Relaxed crystal structures

ThTi2O6 (C2/m), relaxed in r2SCAN+U:
{"group": "C2/m", "cell": {"a": 9.872, "b": 3.827, "c": 7.054, "beta": 119.11}, "sites": [["Th", "2a", 0, 0, 0], ["Ti", "4i", 0.1763, 0, 0.6055], ["O", "4i", 0.0234, 0, 0.6878], ["O", "4i", 0.2791, 0, 0.4061], ["O", "4i", 0.3442, 0, 0.8897]]}
